Relaxed structures: amorphous Si65Al35 oxynitride with 65% N

A learned potential made each cell by melting and quenching, and DFT then relaxed it at 0 K.

A cell of the glass, with its volume free (Al14N36O19Si26), relaxed in r2SCAN+rVV10:
95
Lattice="10.0548 0 0 0 10.0548 0 0 0 10.0548" pbc="T T T"
O 6.92 2.174 0.133
Si 2.255 8.313 0.095
N 8.105 9.899 0.146
O 9.741 3.53 0.407
N 0.643 8.607 0.723
Si 5.475 1.77 0.844
Si 0.804 2.444 0.831
Si 6.457 9.145 0.828
N 7.138 5.035 0.942
Si 7.904 6.568 1.313
Al 3.227 4.046 1.525
O 4.604 5.522 1.466
N 3.199 8.314 1.549
N 4.849 3.07 1.721
N 5.864 0.372 1.789
Al 8.38 0.797 1.809
O 0.035 1.361 1.799
N 6.852 7.808 1.875
O 1.857 2.878 2.019
Si 5.815 4.47 1.959
N 9.368 6.645 2.283
Al 3.687 6.689 2.347
Si 0.107 8.218 2.34
N 2.329 5.365 2.619
O 8.932 9.265 2.729
O 7.811 2.014 2.934
Al 0.469 5.32 2.886
Si 2.794 9.159 3.041
O 2.445 0.651 3.105
Al 1.119 1.743 3.28
N 1.369 8.256 3.545
Al 5.483 0.458 3.607
N 6.09 4.491 3.607
Al 7.521 8.367 3.57
N 9.802 3.895 3.733
O 4.186 9.116 3.984
Si 8.728 2.595 4.109
Si 2.757 5.305 4.311
N 4.108 6.438 4.301
O 6.804 9.688 4.396
O 9.919 1.443 4.513
Si 5.735 5.742 4.635
Al 5.095 3.351 4.805
N 6.592 7.18 4.775
N 5.482 1.658 4.94
N 1.133 5.859 4.886
N 3.256 3.819 5.01
Si 0.874 7.601 5.086
Si 0.028 4.52 5.37
Al 4.96 8.127 5.37
N 9.325 8.116 5.382
N 8.237 2.8 5.725
Al 8.046 6.869 5.82
N 8.716 5.288 5.999
Si 6.419 0.842 6.14
N 5.883 4.729 6.134
N 0.805 3.292 6.3
N 1.842 8.047 6.436
Si 9.649 1.808 6.549
Si 2.481 3.489 6.538
O 5.364 9.543 6.518
O 0.934 0.618 6.635
Si 7.568 4.146 6.568
N 8.144 0.446 6.682
Si 8.819 9.004 6.796
N 4.404 7.315 7.101
O 7.649 7.875 7.24
N 2.81 5.133 7.401
Si 2.785 6.931 7.355
Si 1.343 9.361 7.464
N 6.228 1.76 7.585
N 3.248 2.306 7.564
Al 4.867 5.415 7.622
Al 4.615 8.996 8.06
N 9.906 8.874 8.155
N 9.371 2.122 8.251
Si 4.884 2.457 8.289
N 7.868 4.245 8.307
O 0.384 4.968 8.555
Al 7.702 1.356 8.696
O 6.146 6.102 8.719
N 2.676 9.533 8.664
Si 9.406 3.704 8.825
Al 6.916 7.585 8.768
Si 2.869 1.267 8.926
N 5.118 4.013 8.856
Si 1.929 5.249 8.942
N 2.314 6.941 9.084
Si 6.616 4.624 9.362
N 5.745 8.764 9.42
N 4.384 1.408 9.619
Si 9.337 8.771 9.741
O 1.546 1.588 9.759
O 8.399 7.275 9.831
O 2.412 4.235 10.049

A cell of the glass, with its volume free (Al15N37O21Si27), relaxed in r2SCAN+rVV10:
100
Lattice="10.397 0 0 0 10.397 0 0 0 10.397" pbc="T T T"
Si 2.614 8.069 0.026
N 8.822 7.518 0.146
N 9.055 10.395 0.111
O 3.8 9.171 0.222
N 9.113 3.733 0.322
Si 4.425 0.275 0.372
N 3.264 1.466 0.583
Al 0.313 4.55 0.704
O 1.278 3.028 0.948
N 4.851 5.338 1.136
Si 6.621 5.594 1.465
N 0.465 0.361 1.596
O 2.703 7.434 1.58
Si 9.065 0.262 1.76
Si 8.581 7.686 1.77
O 5.158 0.564 1.945
Si 8.641 3.27 1.873
N 1.855 5.213 1.986
Si 3.48 5.898 2.03
N 8.171 1.644 2.287
N 7.057 7.007 2.292
Al 3.589 1.433 2.395
O 9.839 6.654 2.426
N 7.452 4.37 2.465
Al 1.242 6.852 2.634
N 8.719 9.19 2.691
Al 1.456 3.573 2.756
O 10.013 3.944 2.788
Al 6.513 1.271 3.093
O 3.209 3.018 3.084
Si 1.018 10.309 3.054
O 1.069 8.617 3.348
N 2.549 0.359 3.512
O 5.694 2.781 3.554
N 3.831 6.394 3.638
Si 6.745 3.922 3.986
Al 9.635 5.644 4.026
Si 6.815 6.895 4.018
O 10.383 0.749 4.101
N 1.125 6.361 4.516
N 5.973 8.324 4.48
Al 8.987 8.653 4.452
N 6.093 5.376 4.553
N 1.404 3.151 4.746
N 8.369 6.873 4.745
Al 4.232 7.876 4.742
N 6.461 0.691 4.836
Si 3.156 2.889 4.764
Si 1.277 7.986 4.939
Si 4.438 5.515 5.023
Si 2.704 0.197 5.22
O 7.733 3.278 5.159
N 3.852 1.431 5.332
Si 0.497 1.771 5.303
O 2.771 8.848 5.302
Si 6.51 9.549 5.497
N 3.677 4.163 5.705
N 0.015 8.7 5.655
Al 1.188 4.942 5.784
N 9.706 4.853 5.765
O 8.064 9.19 5.986
Si 5.359 1.22 6.1
N 4.342 6.762 6.165
N 1.489 0.731 6.288
Si 8.844 3.507 6.374
N 9.888 2.173 6.63
Al 8.469 6.113 6.634
N 5.449 9.979 6.791
Si 9.448 8.773 7.011
O 1.745 5.542 7.317
N 5.256 2.363 7.357
O 6.849 6.645 7.474
Si 0.407 0.977 7.646
Al 4.012 3.725 7.567
Si 5.166 6.638 7.597
O 8.21 4.271 7.716
N 9.28 7.304 7.874
N 9.748 10.091 7.956
N 4.689 5.225 8.401
Si 5.625 9.438 8.381
O 7.579 1.564 8.453
O 4.926 7.985 8.541
O 7.195 9.023 8.734
Si 6.034 1.94 8.805
Si 2.107 5.339 8.87
Al 8.265 0.067 8.968
N 2.614 3.653 9.01
Al 7.668 7.234 9.134
N 1.065 1.193 9.241
N 5.394 0.402 9.41
Al 7.818 3.997 9.487
O 2.821 6.709 9.523
Al 10.283 7.35 9.51
O 0.628 5.632 9.7
N 6.086 3.24 9.863
Si 5.372 4.803 9.898
N 1.098 8.704 10.025
Si 2.108 2.344 10.068
N 6.92 5.655 10.105
Si 0.373 10.296 10.302

A cell of the glass, with its volume free (Al15N39O20Si28), relaxed in r2SCAN+rVV10:
102
Lattice="10.475 0 0 0 10.475 0 0 0 10.475" pbc="T T T"
N 7.383 4.132 0.101
N 0.654 5.806 0.25
Si 5.902 3.112 0.26
N 3.724 7.937 0.29
Si 8.892 3.328 0.446
N 5.972 1.47 0.832
Al 7.455 0.463 0.927
O 7.096 6.607 1.223
N 0.59 1.421 1.334
O 9.386 7.85 1.317
O 4.921 3.422 1.628
Al 2.188 2.283 1.75
O 4.596 5.961 1.814
Si 1.325 5.512 1.854
Si 3.724 7.281 1.89
N 9.126 3.27 2.139
N 2.272 4.09 2.089
Si 5.056 1.812 2.237
Si 8.099 7.458 2.151
N 8.517 0.542 2.373
N 3.491 1.192 2.545
Si 9.789 1.671 2.46
Al 3.959 4.573 2.607
N 2.18 6.909 2.572
O 7.282 8.786 2.694
O 4.363 8.386 2.909
O 0.234 5.338 3.102
Al 8.948 4.595 3.491
Si 8.265 9.829 3.533
N 5.948 2.041 3.632
N 8.448 6.535 3.566
N 0.022 1.458 4.047
N 9.729 9.074 3.983
Si 3.215 0.406 4.096
Al 1.951 7.885 4.178
N 1.898 9.768 4.207
N 4.492 4.424 4.364
Si 5.898 3.485 4.517
N 7.228 4.527 4.549
Si 4.801 8.418 4.498
Si 0.332 10.265 4.589
Al 0.918 5.151 4.776
Si 7.284 6.228 4.834
Al 9.514 7.458 4.806
N 4.624 10.105 4.811
Al 6.004 0.791 4.945
N 5.882 7.143 4.904
N 7.532 10.247 5.045
O 2.911 1.741 5.051
N 9.903 4.203 5.161
Si 10.117 2.538 5.339
N 3.447 7.596 5.35
Al 4.544 5.952 5.354
N 0.703 6.912 5.411
N 8.639 2.077 5.909
O 2.247 4.311 6.048
O 5.99 2.303 6.078
Si 8.597 0.388 6.195
N 8.396 6.604 6.198
Si 2.363 2.508 6.338
N 10.194 10.254 6.283
O 0.778 2.309 6.492
Al 8.957 4.861 6.764
Si 7.4 2.512 6.95
Si 3.075 8.121 6.994
O 4.421 5.221 7.09
Si 0.561 6.834 7.234
Si 2.778 5.188 7.435
N 2.216 9.555 7.402
N 7.44 4.045 7.567
N 2.225 6.765 7.603
N 3.163 2.012 7.723
O 7.132 8.678 7.651
Si 0.523 9.756 7.73
N 7.787 0.837 7.764
N 10.413 5.363 7.867
Al 8.388 7.516 7.872
O 4.404 8.143 7.903
N 10.236 8.156 8.062
Al 3.54 0.237 8.168
Al 5.794 4.624 8.244
O 5.272 0.091 8.308
Si 6.738 9.999 8.461
N 2.333 4.379 8.828
N 0.042 0.534 8.993
Si 3.295 2.995 9.106
Si 8.812 0.613 9.226
N 5.975 6.126 9.247
N 4.938 3.375 9.366
Si 0.667 4.746 9.358
Al 4.749 7.361 9.385
O 8.55 6.646 9.498
O 3.032 10.402 9.838
N 10.318 3.312 9.864
N 7.723 9.924 9.884
Si 0.674 1.774 10.154
O 2.342 2.258 10.285
Si 7.261 5.877 10.273
Al 10.218 7.41 10.344
O 8.504 1.745 10.403
O 1.031 8.666 10.443
Si 2.533 9.024 10.369

A cell of the glass, with its volume free (Al15N37O21Si27), relaxed in r2SCAN+rVV10:
100
Lattice="10.2843 0 0 0 10.2843 0 0 0 10.2843" pbc="T T T"
Al 5.373 2.129 0.053
Si 6.401 9.101 0.271
N 0.169 2.162 0.446
N 4.915 8.233 0.485
N 3.087 0.326 0.647
Al 1.14 6.322 0.629
N 7.786 7.688 0.579
Al 9.471 8.527 0.703
N 2.431 7.537 0.793
Si 9.225 1.03 0.902
O 4.277 5.647 0.946
Al 1.944 9.245 1.004
O 1.722 4.631 1.185
N 8.27 4.506 1.257
Si 3.465 4.182 1.432
Si 3.917 7.24 1.398
Si 0.953 3.133 1.602
Al 8.418 6.265 1.745
N 10.081 7.046 1.715
N 5.236 1.782 1.807
O 2.527 2.613 1.849
O 6.755 9.761 1.774
Si 3.63 1.264 1.913
N 8.049 1.762 1.887
O 9.763 9.999 1.89
Si 6.593 0.97 2.402
Si 8.512 3.307 2.44
N 10.178 3.272 2.938
N 4.126 4.173 3.008
N 1.776 9.149 2.971
N 3.972 7.161 3.114
Si 0.242 9.816 3.449
O 3.5 1.178 3.547
Al 10.201 6.988 3.58
O 7.524 3.603 3.714
Si 4.59 5.66 3.712
O 8.734 5.902 3.683
Si 2.577 7.872 3.918
O 6.575 0.945 4.029
N 6.218 6.038 4.136
N 0.714 0.948 4.215
N 1.544 6.491 4.168
Al 3.546 2.913 4.405
N 9.731 8.625 4.373
Si 0.436 2.62 4.483
Si 7.534 5.018 4.468
Al 2.407 0.199 4.582
O 6.577 8.729 4.556
N 1.809 3.608 4.857
Si 2.083 5.275 5.219
O 3.843 5.293 5.159
Si 6.387 7.324 5.305
N 2.969 8.856 5.274
Si 6.61 10.194 5.258
O 9.412 2.624 5.524
O 4.991 2.655 5.679
O 2.858 1.352 5.848
O 8.086 7.326 6.013
Si 9.166 8.836 5.966
N 8.17 10.281 6.059
N 7.436 4.83 6.195
N 5.216 10.257 6.28
N 5.095 7.364 6.37
Si 4.169 8.826 6.477
Si 4.285 1.382 6.565
Si 8.825 1.538 6.583
Al 6.16 3.563 6.805
O 10.078 5.294 6.778
N 2.24 5.912 6.803
Si 8.579 5.861 6.95
Al 4.07 5.883 6.978
O 7.323 2.113 7.261
N 10.141 8.851 7.379
N 4.673 4.253 7.757
N 9.926 1.317 7.864
Si 1.13 5.275 7.886
N 3.935 1.697 8.2
N 3.534 8.933 8.177
N 1.693 3.684 8.403
O 8.554 6.618 8.356
Si 3.372 3.276 8.523
Al 1.241 8.008 8.469
Si 9.924 10.052 8.643
O 4.173 6.464 8.758
N 6.386 8.268 8.809
Al 7.249 1.13 8.884
Al 0.173 2.755 8.924
O 9.09 3.889 8.955
N 0.882 6.347 9.127
Si 4.714 7.96 9.058
Al 3.917 0.181 9.27
Si 7.319 6.965 9.34
Al 4.948 5.065 9.531
N 6.719 5.378 9.527
N 5.775 0.371 9.67
N 8.598 0.149 9.807
O 6.936 2.745 9.75
N 0.629 9.215 9.832
Si 7.83 4.163 9.929
N 4.055 3.49 10.188

A cell of the glass, with its volume free (Al15N39O20Si28), relaxed in r2SCAN+rVV10:
102
Lattice="10.4395 0 0 0 10.4395 0 0 0 10.4395" pbc="T T T"
N 5.072 3.324 0.013
Si 2.793 0.32 0.105
N 0.893 0.463 0.057
Al 8.254 2.549 0.435
N 10.241 3.141 0.386
Al 5.26 5.212 0.423
N 9.975 5.97 0.606
Si 3.484 7.779 0.646
O 8.992 1.121 1.144
Si 0.107 1.597 1.147
Al 5.418 1.725 1.109
N 7.091 9.538 1.221
Al 0.305 7.493 1.329
N 3.796 0.832 1.394
Si 9.929 4.497 1.375
O 2.101 7.38 1.42
N 9.76 9.038 1.549
O 8.261 4.028 1.635
N 4.75 7.766 1.833
O 5.998 5.328 2.17
Si 6.011 8.807 2.313
O 6.571 2.004 2.385
Si 8.372 9.439 2.447
N 0.625 1.638 2.751
Si 3.734 0.074 2.924
N 0.236 4.473 2.902
Si 7.472 4.834 2.859
O 2.55 9.357 2.959
O 0.406 7.241 3.148
Al 4.802 6.397 3.175
O 5.225 9.941 3.221
O 8.644 5.904 3.299
Al 2.212 7.593 3.283
N 7.364 8.262 3.302
N 3.073 6.012 3.493
O 4.697 2.922 3.722
N 8.579 0.121 3.803
Si 0.696 3.066 3.769
Si 10.251 5.877 3.807
Si 6.283 2.489 3.904
Si 10.103 0.89 4.062
N 7.162 3.907 4.205
N 3.214 0.82 4.361
N 2.176 3.502 4.492
Si 3.458 2.432 4.674
N 5.675 6.856 4.735
Al 2.098 9.891 4.715
Si 2.421 5.179 4.798
N 10.075 2.376 4.898
Si 7.178 7.669 4.912
O 0.46 10.213 4.902
O 2.264 8.201 5.084
N 6.499 1.378 5.246
Si 7.743 0.157 5.337
N 0.711 5.824 5.329
O 8.116 6.448 5.671
Al 7.452 4.721 5.807
N 3.605 5.349 6.027
N 7.149 9.072 6.008
Si 5.053 6.296 6.199
N 4.105 2.531 6.251
Al 1.341 7.439 6.352
Si 5.355 1.424 6.545
O 8.845 0.614 6.571
Al 9.681 2.493 6.651
O 8.912 4.164 6.653
O 10.116 7.934 6.796
Si 4.41 4.084 6.867
N 5.955 4.886 6.869
Al 9.668 5.953 6.876
O 5.004 10.35 6.992
Si 5.937 9.035 7.313
N 5.231 7.478 7.396
Al 9.687 9.58 7.514
O 5.983 2.238 7.808
N 2.359 7.377 7.862
N 1.101 9.986 7.943
N 0.402 2.366 8.071
O 3.678 4.281 8.302
N 0.617 5.451 8.4
N 8.681 6.343 8.439
Si 1.294 1.077 8.647
Al 2.542 5.75 8.801
Si 1.826 8.627 8.807
Si 7.562 5.264 8.966
Si 5.468 7.322 9.116
N 6.17 8.976 9.06
Al 0.615 3.789 9.236
N 2.871 1.464 9.264
Si 6.306 2.66 9.308
N 8.803 9.877 9.251
N 7.69 3.634 9.391
Si 10.092 6.482 9.406
Al 3.397 3.157 9.655
N 6.421 6.087 9.805
N 0.403 8.078 9.783
N 3.994 6.538 9.995
Si 7.222 10.008 10.005
O 2.138 4.276 10.101
N 3.006 9.128 10.074
N 6.699 1.275 10.203
Si 10.029 9.549 10.389
